Relaxed crystal structures

W3Re2C4 (P63/mmc), relaxed in r2SCAN:
{"group": "P6_3/mmc", "cell": {"a": 2.886, "c": 26.92}, "sites": [["W", "2d", "1/3", "2/3", 0.75], ["W", "4f", "1/3", "2/3", 0.6442], ["Re", "4f", "1/3", "2/3", 0.5399], ["C", "4f", "1/3", "2/3", 0.1969], ["C", "4f", "1/3", "2/3", 0.0903]]}

Ti4Ni2C3 (P-3m1), relaxed in r2SCAN:
{"group": "P-3m1", "cell": {"a": 3.023, "c": 12.921}, "sites": [["C", "1a", 0, 0, 0], ["Ti", "2d", "1/3", "2/3", 0.0946], ["C", "2d", "2/3", "1/3", 0.1977], ["Ti", "2c", 0, 0, 0.2852], ["Ni", "2d", "1/3", "2/3", 0.4331]]}

Ti4Au2C3 (P-3m1), relaxed in r2SCAN:
{"group": "P-3m1", "cell": {"a": 3.096, "c": 13.774}, "sites": [["C", "1a", 0, 0, 0], ["Ti", "2d", "1/3", "2/3", 0.0865], ["C", "2d", "2/3", "1/3", 0.1846], ["Ti", "2c", 0, 0, 0.2607], ["Au", "2d", "1/3", "2/3", 0.4157]]}

Ti28Au12Si2C21 (P-3), relaxed in r2SCAN:
{"group": "P-3", "cell": {"a": 8.171, "c": 13.75}, "sites": [["C", "1a", 0, 0, 0], ["C", "6g", 0.2857, 0.8573, 0], ["Ti", "2d", "1/3", "2/3", 0.0871], ["Ti", "6g", 0.1903, 0.2384, 0.0871], ["Ti", "6g", 0.4762, 0.0952, 0.0869], ["C", "2d", "2/3", "1/3", 0.1847], ["C", "6g", 0.8094, 0.7619, 0.1851], ["C", "6g", 0.5241, 0.9042, 0.1852], ["Ti", "2c", 0, 0, 0.2616], ["Ti", "6g", 0.2888, 0.8586, 0.2623], ["Ti", "6g", 0.7147, 0.1428, 0.2615], ["Si", "2d", "1/3", "2/3", 0.4264], ["Au", "6g", 0.1826, 0.2444, 0.4169], ["Au", "6g", 0.4867, 0.1004, 0.4175]]}

Ti28Au12Si2C21 (P-1), relaxed in r2SCAN:
{"group": "P-1", "cell": {"a": 8.179, "b": 8.165, "c": 13.837, "alpha": 89.91, "beta": 89.55, "gamma": 119.94}, "sites": [["C", "1a", 0, 0, 0], ["C", "2i", 0.2862, 0.8574, 0], ["C", "2i", 0.1425, 0.4284, -0.0001], ["C", "2i", 0.5716, 0.7146, -0.0001], ["Ti", "2i", 0.3317, 0.6661, 0.0864], ["Ti", "2i", 0.1887, 0.2369, 0.0862], ["Ti", "2i", 0.7598, 0.9511, 0.0862], ["Ti", "2i", 0.0469, 0.8088, 0.0865], ["Ti", "2i", 0.4743, 0.0941, 0.0867], ["Ti", "2i", 0.9026, 0.38, 0.086], ["Ti", "2i", 0.6172, 0.5225, 0.086], ["C", "2i", 0.6627, 0.3317, 0.184], ["C", "2i", 0.806, 0.7597, 0.1834], ["C", "2i", 0.2348, 0.0445, 0.1849], ["C", "2i", 0.9476, 0.1869, 0.1836], ["C", "2i", 0.5199, 0.9028, 0.1849], ["C", "2i", 0.0932, 0.6185, 0.1842], ["C", "2i", 0.3767, 0.4733, 0.1825], ["Ti", "2i", -0.0065, -0.0046, 0.2592], ["Ti", "2i", 0.2827, 0.8555, 0.2624], ["Ti", "2i", 0.1357, 0.425, 0.2581], ["Ti", "2i", 0.5655, 0.7088, 0.2591], ["Ti", "2i", 0.7094, 0.1404, 0.2601], ["Ti", "2i", 0.8526, 0.5696, 0.2594], ["Ti", "2i", 0.4237, 0.285, 0.2604], ["Si", "2i", 0.3342, 0.5759, 0.4173], ["Au", "2i", 0.1675, 0.2176, 0.4163], ["Au", "2i", 0.7452, 0.9447, 0.4161], ["Au", "2i", 0.0557, 0.8197, 0.4147], ["Au", "2i", 0.4816, 0.0959, 0.415], ["Au", "2i", 0.9065, 0.3971, 0.4158], ["Au", "2i", 0.6203, 0.5171, 0.4165]]}

Ti28Au12Si2C21 (P1), relaxed in r2SCAN:
{"group": "P1", "cell": {"a": 8.181, "b": 8.169, "c": 13.825, "alpha": 90.02, "beta": 90.11, "gamma": 119.98}, "sites": [["C", "1a", 0, 0, 0], ["C", "1a", 0.2856, 0.857, 0.0002], ["C", "1a", 0.1421, 0.428, 0.0003], ["C", "1a", 0.5711, 0.7142, -0.0003], ["C", "1a", 0.7137, 0.1428, 0.0003], ["C", "1a", 0.8571, 0.5711, -0.0001], ["C", "1a", 0.4278, 0.2851, 0.0001], ["Ti", "1a", 0.3334, 0.6668, 0.0864], ["Ti", "1a", 0.1906, 0.2379, 0.0871], ["Ti", "1a", 0.762, 0.9523, 0.0865], ["Ti", "1a", 0.0484, 0.81, 0.0864], ["Ti", "1a", 0.4756, 0.0956, 0.0873], ["Ti", "1a", 0.9047, 0.3806, 0.0864], ["Ti", "1a", 0.6186, 0.5232, 0.0859], ["C", "1a", 0.6654, 0.334, 0.1845], ["C", "1a", 0.8115, 0.7628, 0.1809], ["C", "1a", 0.2399, 0.0487, 0.1863], ["C", "1a", 0.9516, 0.1896, 0.1847], ["C", "1a", 0.5232, 0.9055, 0.1844], ["C", "1a", 0.0974, 0.6197, 0.1849], ["C", "1a", 0.3806, 0.4749, 0.1827], ["Ti", "1a", -0.0017, -0.0029, 0.2603], ["Ti", "1a", 0.2871, 0.8564, 0.262], ["Ti", "1a", 0.1435, 0.4282, 0.2603], ["Ti", "1a", 0.573, 0.713, 0.2573], ["Ti", "1a", 0.7133, 0.144, 0.26], ["Ti", "1a", 0.8581, 0.5738, 0.2581], ["Ti", "1a", 0.4296, 0.2891, 0.2631], ["Si", "1a", 0.3709, 0.5824, 0.4134], ["Si", "1a", 0.6952, 0.6217, 0.4135], ["Au", "1a", 0.181, 0.2288, 0.4167], ["Au", "1a", 0.7595, 0.9658, 0.417], ["Au", "1a", 0.0588, 0.8163, 0.4163], ["Au", "1a", 0.4678, 0.0881, 0.4163], ["Au", "1a", 0.8826, 0.3807, 0.4154], ["Au", "1a", 0.6596, 0.3349, 0.5841], ["Au", "1a", 0.8043, 0.7513, 0.5852], ["Au", "1a", 0.2331, 0.0462, 0.5846], ["Au", "1a", 0.9436, 0.1881, 0.5841], ["Au", "1a", 0.5157, 0.9027, 0.5844], ["Au", "1a", 0.1014, 0.6175, 0.5835], ["Au", "1a", 0.3796, 0.4824, 0.5846], ["Ti", "1a", -0.0036, -0.0031, 0.7392], ["Ti", "1a", 0.2845, 0.8569, 0.74], ["Ti", "1a", 0.1432, 0.4272, 0.7397], ["Ti", "1a", 0.5711, 0.7128, 0.7404], ["Ti", "1a", 0.7123, 0.1429, 0.7388], ["Ti", "1a", 0.8568, 0.5708, 0.7395], ["Ti", "1a", 0.4251, 0.2861, 0.74], ["C", "1a", 0.332, 0.6662, 0.8161], ["C", "1a", 0.1888, 0.2372, 0.8165], ["C", "1a", 0.7609, 0.9523, 0.8159], ["C", "1a", 0.0465, 0.8087, 0.8161], ["C", "1a", 0.4747, 0.0944, 0.8158], ["C", "1a", 0.9033, 0.3797, 0.8157], ["C", "1a", 0.6185, 0.5232, 0.8164], ["Ti", "1a", 0.6659, 0.3328, 0.9135], ["Ti", "1a", 0.8089, 0.7613, 0.9137], ["Ti", "1a", 0.2372, 0.0473, 0.9138], ["Ti", "1a", 0.9514, 0.1899, 0.9135], ["Ti", "1a", 0.5233, 0.905, 0.9137], ["Ti", "1a", 0.0946, 0.6183, 0.9136], ["Ti", "1a", 0.3799, 0.4757, 0.9139]]}
